Relaxed crystal structures

Li3CuF6 (P21/c), relaxed in r2SCAN:
{"group": "P2_1/n", "cell": {"a": 4.948, "b": 5.097, "c": 7.467, "beta": 90.56}, "sites": [["Cu", "2a", 0, 0, 0], ["Li", "2d", 0, 0, 0.5], ["Li", "4e", 0.5061, 0.9555, 0.2339], ["F", "4e", 0.1349, 0.0846, 0.2318], ["F", "4e", 0.6799, 0.1787, 0.0556], ["F", "4e", 0.1669, 0.3077, 0.9141]]}

Li4Ag2F11 (P1), relaxed in r2SCAN:
{"group": "P1", "cell": {"a": 4.632, "b": 4.818, "c": 9.094, "alpha": 89.1, "beta": 90.81, "gamma": 93.48}, "sites": [["Ag", "1a", 0, 0, 0], ["Ag", "1a", 0.5183, 0.488, 0.5015], ["Li", "1a", 0.5213, 0.4774, 0.167], ["Li", "1a", 0.476, 0.525, 0.8332], ["Li", "1a", 0.9575, 0.0314, 0.3329], ["Li", "1a", 0.9773, 0.0141, 0.6726], ["F", "1a", 0.2847, 0.3222, 0], ["F", "1a", 0.7113, 0.6812, 1], ["F", "1a", 0.7795, 0.1795, 0.1664], ["F", "1a", 0.7934, 0.1707, 0.8437], ["F", "1a", 0.2017, 0.8328, 0.1593], ["F", "1a", 0.2115, 0.8261, 0.8269], ["F", "1a", 0.2929, 0.3209, 0.3409], ["F", "1a", 0.2943, 0.3194, 0.661], ["F", "1a", 0.7362, 0.66, 0.3399], ["F", "1a", 0.7358, 0.6535, 0.6647], ["F", "1a", 0.8183, 0.1142, 0.5041]]}

Li2AgF6 (P21/c), relaxed in r2SCAN:
{"group": "P2_1/n", "cell": {"a": 4.63, "b": 4.646, "c": 9.241, "beta": 92.24}, "sites": [["Ag", "2a", 0, 0, 0], ["Li", "4e", -0.02, 1.0026, 0.3345], ["F", "4e", 0.2986, 0.2973, 0.0018], ["F", "4e", 0.8068, 0.2074, 0.1713], ["F", "4e", 0.1983, 0.8118, 0.1592]]}

Li3Ag2F12 (Cmm2), relaxed in r2SCAN:
{"group": "Cmm2", "cell": {"a": 6.768, "b": 6.602, "c": 8.91}, "sites": [["Ag", "2a", 0, 0, 0], ["Ag", "2b", 0, 0.5, 0.4999], ["Li", "2b", 0, 0.5, 0.1539], ["Li", "2b", 0, 0.5, 0.8469], ["Li", "2a", 0, 0, 0.3398], ["F", "4d", 0.3066, 0, 0.0029], ["F", "4e", 0, 0.1924, 0.1666], ["F", "4e", 0, 0.1957, 0.8427], ["F", "4d", 0.3095, 0, 0.34], ["F", "4d", 0.3122, 0, 0.6558], ["F", "4e", 0, 0.2124, 0.4998]]}
